Relaxed structures from a DFT study of the etch step HBr(g) → Br (on 1 Al) + H (on 1 O) (HBr splitting its H-Br bond, starting over Al and O) on bare amorphous Al2O3

They can include metastable forms, forms that only their symmetry keeps from distorting, and reference structures, such as a clean host or a free molecule. Many lattices were held, and may come from another functional. Learned potentials proposed many of the starting structures, and made any amorphous part.

A slab (36 Al, 1 Br, 7 H and 57 O atoms), relaxed in r2SCAN+rVV10 with the first 52 atoms held:
101
Lattice="10.3634 0 0 -0.0736 10.699 0 0 0 27.5" pbc="T T F"
H 0.559 4.656 6
H 9.607 0.713 6.199
H 5.632 10.403 6.731
O 0.467 5.129 6.829
O 9.748 10.666 6.761
H 9.216 6.821 7.071
O 5.081 10.394 7.52
H 5.85 3.325 7.611
H 1.074 0.032 7.696
O 8.667 6.339 7.703
O 9.895 2.857 7.856
O 7.309 9.059 7.923
O 7.394 1.112 8.008
O 5.21 2.731 8.013
O 2.407 3.369 8.13
Al 9.449 4.684 8.081
Al 1.776 5.05 8.104
O 2.843 6.349 8.106
Al 8.641 10.293 8.097
O 1.708 0.529 8.281
Al 1.059 2.227 8.485
Al 5.694 1.061 8.626
O 7.882 4.029 8.639
O 9.609 8.793 8.656
Al 8.473 2.212 8.85
Al 5.698 9.097 8.78
Al 8.071 7.672 8.858
O 3.776 9.044 9.201
Al 3.864 3.176 9.336
O 0.419 4.942 9.326
O 9.387 0.712 9.424
Al 3.141 7.388 9.432
O 4.031 1.361 9.509
O 6.329 7.542 9.528
Al 2.936 10.63 9.5
O 5.972 10.427 9.972
Al 6.879 4.149 10.114
O 0.801 2.328 10.245
O 5.134 4.168 10.174
Al 10.305 8.272 10.16
O 1.593 7.613 10.329
O 9.011 7.104 10.36
O 7.605 2.534 10.503
O 2.728 4.054 10.619
Al 0.226 0.58 10.739
O 4.096 6.629 10.674
Al 0.954 4.024 10.781
O 1.936 10.629 10.955
O 7.274 5.504 11.122
Al 5.875 6.843 11.183
O 9.971 9.604 11.252
Al 4.009 4.947 11.604
Al 5.877 10.11 11.679
Al 8.931 6.024 11.762
Al 8.126 1.825 11.987
O 10.144 4.648 11.977
Al 1.869 7.183 12.056
O 9.799 1.336 12.209
O 6.283 8.395 12.156
O 7.27 0.355 12.427
O 0.15 7.352 12.533
O 2.471 5.623 12.623
O 5.214 5.943 12.643
O 4.397 10.539 12.573
O 4.544 3.475 12.718
Al 2.511 10.361 12.681
Al 10.096 9.018 12.895
O 2.599 8.505 12.954
O 2.316 1.442 13.267
O 7.562 2.779 13.409
O 8.539 5.862 13.493
O 0.795 10.244 13.552
Al 0.543 1.309 13.689
Al 3.469 2.597 13.847
Al 6.907 8.35 13.834
O 8.562 9.023 13.761
Al 5.904 3.258 13.856
Al 9.915 4.683 13.865
O 0.033 2.961 14.12
Al 7.851 10.625 14.053
Al 4.876 0.035 14.353
Al 2.406 5.355 14.389
Al 5.138 6.048 14.366
O 4.995 1.8 14.529
O 6.344 9.906 14.589
Al 8.774 2.666 14.801
O 0.73 5.652 14.793
Al 2.762 8.335 14.767
O 8.921 0.966 14.941
O 2.934 3.836 14.881
O 6.099 4.651 14.918
O 3.54 6.668 14.908
O 6.449 7.086 14.868
O 3.551 9.825 15.05
Al 7.737 5.746 15.142
O 8.712 4.253 15.401
Al 0.022 7.038 15.611
O 1.233 8.223 15.614
O 8.795 6.838 16.073
H 1.163 10.127 16.204
Br 1.315 0.848 16.525

A slab (36 Al, 1 Br, 7 H and 57 O atoms), relaxed in r2SCAN+rVV10 with the first 52 atoms held:
101
Lattice="10.3634 0 0 -0.0736 10.699 0 0 0 27.5" pbc="T T F"
H 0.559 4.656 6
H 9.607 0.713 6.199
H 5.632 10.403 6.731
O 0.467 5.129 6.829
O 9.748 10.666 6.761
H 9.216 6.821 7.071
O 5.081 10.394 7.52
H 5.85 3.325 7.611
H 1.074 0.032 7.696
O 8.667 6.339 7.703
O 9.895 2.857 7.856
O 7.309 9.059 7.923
O 7.394 1.112 8.008
O 5.21 2.731 8.013
O 2.407 3.369 8.13
Al 9.449 4.684 8.081
Al 1.776 5.05 8.104
O 2.843 6.349 8.106
Al 8.641 10.293 8.097
O 1.708 0.529 8.281
Al 1.059 2.227 8.485
Al 5.694 1.061 8.626
O 7.882 4.029 8.639
O 9.609 8.793 8.656
Al 8.473 2.212 8.85
Al 5.698 9.097 8.78
Al 8.071 7.672 8.858
O 3.776 9.044 9.201
Al 3.864 3.176 9.336
O 0.419 4.942 9.326
O 9.387 0.712 9.424
Al 3.141 7.388 9.432
O 4.031 1.361 9.509
O 6.329 7.542 9.528
Al 2.936 10.63 9.5
O 5.972 10.427 9.972
Al 6.879 4.149 10.114
O 0.801 2.328 10.245
O 5.134 4.168 10.174
Al 10.305 8.272 10.16
O 1.593 7.613 10.329
O 9.011 7.104 10.36
O 7.605 2.534 10.503
O 2.728 4.054 10.619
Al 0.226 0.58 10.739
O 4.096 6.629 10.674
Al 0.954 4.024 10.781
O 1.936 10.629 10.955
O 7.274 5.504 11.122
Al 5.875 6.843 11.183
O 9.971 9.604 11.252
Al 4.009 4.947 11.604
Al 5.89 10.107 11.679
Al 8.944 6.034 11.777
Al 8.097 1.827 11.994
O 10.143 4.618 11.998
Al 1.834 7.177 12.052
O 6.294 8.392 12.147
O 9.781 1.366 12.178
O 7.255 0.364 12.472
O 0.111 7.348 12.503
O 4.399 10.535 12.547
O 2.461 5.629 12.618
O 5.207 5.95 12.648
O 4.571 3.484 12.705
Al 2.528 10.354 12.692
O 2.551 8.512 12.937
Al 10.091 9.025 12.924
O 2.35 1.484 13.225
O 7.58 2.796 13.41
Al 0.599 1.372 13.523
O 8.522 5.839 13.498
O 0.773 10.31 13.552
Al 3.499 2.629 13.834
Al 6.909 8.338 13.825
O 8.546 9.053 13.781
Al 5.924 3.27 13.851
Al 9.88 4.642 13.884
Al 7.795 10.625 14.134
O 0.008 2.883 14.185
Al 4.852 0.041 14.325
Al 2.386 5.378 14.383
Al 5.123 6.056 14.369
O 5.002 1.805 14.516
O 6.278 9.861 14.589
O 0.706 5.588 14.796
Al 2.692 8.368 14.754
Al 8.735 2.629 14.861
O 2.96 3.865 14.869
O 6.085 4.654 14.929
O 3.526 6.696 14.91
O 6.443 7.084 14.868
O 3.43 9.915 14.958
Al 7.726 5.74 15.144
O 8.686 0.968 15.174
O 8.698 4.236 15.408
O 1.183 8.142 15.541
Al 0.049 6.915 15.784
O 8.77 6.792 16.112
H 2.223 6.24 18.038
Br 0.822 5.995 18.157

A slab (36 Al, 1 Br, 7 H and 57 O atoms), relaxed in r2SCAN+rVV10 with the first 52 atoms held:
101
Lattice="10.3634 0 0 -0.0736 10.699 0 0 0 27.5" pbc="T T F"
H 0.559 4.656 6
H 9.607 0.713 6.199
H 5.632 10.403 6.731
O 0.467 5.129 6.829
O 9.748 10.666 6.761
H 9.216 6.821 7.071
O 5.081 10.394 7.52
H 5.85 3.325 7.611
H 1.074 0.032 7.696
O 8.667 6.339 7.703
O 9.895 2.857 7.856
O 7.309 9.059 7.923
O 7.394 1.112 8.008
O 5.21 2.731 8.013
O 2.407 3.369 8.13
Al 9.449 4.684 8.081
Al 1.776 5.05 8.104
O 2.843 6.349 8.106
Al 8.641 10.293 8.097
O 1.708 0.529 8.281
Al 1.059 2.227 8.485
Al 5.694 1.061 8.626
O 7.882 4.029 8.639
O 9.609 8.793 8.656
Al 8.473 2.212 8.85
Al 5.698 9.097 8.78
Al 8.071 7.672 8.858
O 3.776 9.044 9.201
Al 3.864 3.176 9.336
O 0.419 4.942 9.326
O 9.387 0.712 9.424
Al 3.141 7.388 9.432
O 4.031 1.361 9.509
O 6.329 7.542 9.528
Al 2.936 10.63 9.5
O 5.972 10.427 9.972
Al 6.879 4.149 10.114
O 0.801 2.328 10.245
O 5.134 4.168 10.174
Al 10.305 8.272 10.16
O 1.593 7.613 10.329
O 9.011 7.104 10.36
O 7.605 2.534 10.503
O 2.728 4.054 10.619
Al 0.226 0.58 10.739
O 4.096 6.629 10.674
Al 0.954 4.024 10.781
O 1.936 10.629 10.955
O 7.274 5.504 11.122
Al 5.875 6.843 11.183
O 9.971 9.604 11.252
Al 4.009 4.947 11.604
Al 5.864 10.113 11.676
Al 8.942 6.022 11.763
Al 8.107 1.834 11.994
O 10.13 4.619 11.981
Al 1.883 7.186 12.055
O 9.781 1.354 12.174
O 6.256 8.401 12.165
O 7.281 0.339 12.402
O 0.154 7.328 12.512
O 2.473 5.623 12.622
O 5.216 5.935 12.64
O 4.394 10.551 12.586
O 4.546 3.46 12.722
Al 2.494 10.37 12.691
Al 10.11 8.989 12.891
O 2.599 8.516 12.958
O 2.27 1.437 13.325
O 7.548 2.701 13.482
O 8.533 5.858 13.487
O 0.786 10.234 13.544
Al 0.451 1.283 13.662
O 8.561 8.989 13.735
Al 3.445 2.601 13.849
Al 6.895 8.361 13.836
Al 5.889 3.24 13.888
Al 9.887 4.639 13.87
Al 7.91 10.613 14.002
O 0.022 2.936 14.168
Al 4.88 0.036 14.361
Al 2.39 5.367 14.392
Al 5.122 6.048 14.362
O 4.96 1.798 14.552
O 6.388 9.95 14.606
O 9.122 0.896 14.824
O 0.705 5.608 14.785
Al 2.74 8.35 14.784
Al 8.765 2.618 14.901
O 2.954 3.857 14.884
O 6.093 4.655 14.925
O 3.534 6.675 14.906
O 6.432 7.093 14.862
Al 7.726 5.75 15.124
O 3.569 9.823 15.082
O 8.706 4.26 15.383
Al -0.003 6.998 15.593
O 1.212 8.152 15.568
O 8.77 6.831 16.081
H 7.253 0.741 17.215
Br 7.29 2.168 17.158

A slab (36 Al, 1 Br, 7 H and 57 O atoms), relaxed in r2SCAN+rVV10 with the first 52 atoms held:
101
Lattice="10.3634 0 0 -0.0736 10.699 0 0 0 27.5" pbc="T T F"
H 0.559 4.656 6
H 9.607 0.713 6.199
H 5.632 10.403 6.731
O 0.467 5.129 6.829
O 9.748 10.666 6.761
H 9.216 6.821 7.071
O 5.081 10.394 7.52
H 5.85 3.325 7.611
H 1.074 0.032 7.696
O 8.667 6.339 7.703
O 9.895 2.857 7.856
O 7.309 9.059 7.923
O 7.394 1.112 8.008
O 5.21 2.731 8.013
O 2.407 3.369 8.13
Al 9.449 4.684 8.081
Al 1.776 5.05 8.104
O 2.843 6.349 8.106
Al 8.641 10.293 8.097
O 1.708 0.529 8.281
Al 1.059 2.227 8.485
Al 5.694 1.061 8.626
O 7.882 4.029 8.639
O 9.609 8.793 8.656
Al 8.473 2.212 8.85
Al 5.698 9.097 8.78
Al 8.071 7.672 8.858
O 3.776 9.044 9.201
Al 3.864 3.176 9.336
O 0.419 4.942 9.326
O 9.387 0.712 9.424
Al 3.141 7.388 9.432
O 4.031 1.361 9.509
O 6.329 7.542 9.528
Al 2.936 10.63 9.5
O 5.972 10.427 9.972
Al 6.879 4.149 10.114
O 0.801 2.328 10.245
O 5.134 4.168 10.174
Al 10.305 8.272 10.16
O 1.593 7.613 10.329
O 9.011 7.104 10.36
O 7.605 2.534 10.503
O 2.728 4.054 10.619
Al 0.226 0.58 10.739
O 4.096 6.629 10.674
Al 0.954 4.024 10.781
O 1.936 10.629 10.955
O 7.274 5.504 11.122
Al 5.875 6.843 11.183
O 9.971 9.604 11.252
Al 4.009 4.947 11.604
Al 5.885 10.117 11.675
Al 8.964 6.043 11.773
Al 8.096 1.836 11.998
O 10.149 4.61 12.005
Al 1.823 7.17 12.044
O 6.286 8.397 12.138
O 9.777 1.382 12.174
O 7.246 0.375 12.48
O 0.091 7.326 12.467
O 4.398 10.545 12.537
O 2.455 5.628 12.627
O 4.584 3.477 12.68
O 5.207 5.964 12.659
Al 2.524 10.364 12.689
O 2.534 8.522 12.897
Al 10.112 9.002 12.956
O 2.346 1.51 13.204
O 7.587 2.813 13.416
Al 0.601 1.389 13.506
O 8.534 5.837 13.495
O 0.768 10.335 13.537
Al 3.502 2.639 13.817
Al 5.919 3.257 13.834
Al 6.896 8.34 13.804
O 8.536 9.052 13.793
Al 9.905 4.643 13.883
Al 7.778 10.628 14.137
O -0.005 2.877 14.204
Al 4.835 0.042 14.316
Al 2.383 5.392 14.401
Al 5.092 6.073 14.379
O 5.001 1.803 14.502
O 6.258 9.846 14.587
Al 2.632 8.387 14.717
O 3.021 3.896 14.848
O 0.704 5.554 14.839
Al 8.729 2.636 14.885
O 6.075 4.657 14.901
O 3.508 6.739 14.896
O 6.471 7.075 14.878
O 3.38 9.937 14.906
Al 7.669 5.662 15.047
O 8.621 0.979 15.205
O 1.041 8.156 15.313
O 8.694 4.258 15.42
Al 0.264 6.813 16.03
O 8.805 6.787 16.075
H 8.389 7.477 16.601
Br 1.012 6.294 18.114

A slab (36 Al, 1 Br, 7 H and 57 O atoms), relaxed in r2SCAN+rVV10 with the first 52 atoms held:
101
Lattice="10.3634 0 0 -0.0736 10.699 0 0 0 27.5" pbc="T T F"
H 0.559 4.656 6
H 9.607 0.713 6.199
H 5.632 10.403 6.731
O 0.467 5.129 6.829
O 9.748 10.666 6.761
H 9.216 6.821 7.071
O 5.081 10.394 7.52
H 5.85 3.325 7.611
H 1.074 0.032 7.696
O 8.667 6.339 7.703
O 9.895 2.857 7.856
O 7.309 9.059 7.923
O 7.394 1.112 8.008
O 5.21 2.731 8.013
O 2.407 3.369 8.13
Al 9.449 4.684 8.081
Al 1.776 5.05 8.104
O 2.843 6.349 8.106
Al 8.641 10.293 8.097
O 1.708 0.529 8.281
Al 1.059 2.227 8.485
Al 5.694 1.061 8.626
O 7.882 4.029 8.639
O 9.609 8.793 8.656
Al 8.473 2.212 8.85
Al 5.698 9.097 8.78
Al 8.071 7.672 8.858
O 3.776 9.044 9.201
Al 3.864 3.176 9.336
O 0.419 4.942 9.326
O 9.387 0.712 9.424
Al 3.141 7.388 9.432
O 4.031 1.361 9.509
O 6.329 7.542 9.528
Al 2.936 10.63 9.5
O 5.972 10.427 9.972
Al 6.879 4.149 10.114
O 0.801 2.328 10.245
O 5.134 4.168 10.174
Al 10.305 8.272 10.16
O 1.593 7.613 10.329
O 9.011 7.104 10.36
O 7.605 2.534 10.503
O 2.728 4.054 10.619
Al 0.226 0.58 10.739
O 4.096 6.629 10.674
Al 0.954 4.024 10.781
O 1.936 10.629 10.955
O 7.274 5.504 11.122
Al 5.875 6.843 11.183
O 9.971 9.604 11.252
Al 4.009 4.947 11.604
Al 5.923 10.07 11.679
Al 8.905 6.138 11.817
Al 8.097 1.788 11.966
Al 1.841 7.164 12.041
O 10.102 4.644 12.091
O 6.349 8.372 12.105
O 9.799 1.391 12.187
O 7.269 0.347 12.472
O 0.115 7.321 12.482
O 4.423 10.526 12.5
O 2.441 5.606 12.631
O 4.567 3.492 12.673
O 5.184 5.986 12.676
Al 2.578 10.342 12.687
O 2.571 8.495 12.895
Al 10.137 9.007 12.953
O 2.374 1.502 13.159
O 7.568 2.833 13.311
O 8.131 6.525 13.368
Al 0.656 1.325 13.492
O 0.827 10.299 13.532
Al 7.136 8.118 13.711
Al 3.522 2.611 13.81
Al 5.921 3.273 13.791
O 8.627 9.128 13.844
Al 10.215 4.487 13.899
Al 7.726 10.6 14.169
Al 4.889 0.001 14.28
O 0.07 2.762 14.286
Al 2.474 5.408 14.412
Al 5.136 6.144 14.402
O 5.034 1.79 14.459
O 6.26 9.748 14.524
Al 8.69 2.67 14.738
Al 2.659 8.406 14.716
O 2.983 3.856 14.835
O 6.131 4.682 14.85
O 3.37 9.98 14.847
O 0.789 5.578 14.851
Al 7.669 5.791 14.942
O 3.535 6.753 14.917
O 8.775 4.401 14.988
O 6.42 7.154 15.025
O 8.448 1.073 15.21
O 1.092 8.165 15.369
Al 0.303 6.822 16.055
O 8.843 6.753 16.068
H 8.412 7.438 16.591
Br 0.977 6.245 18.147
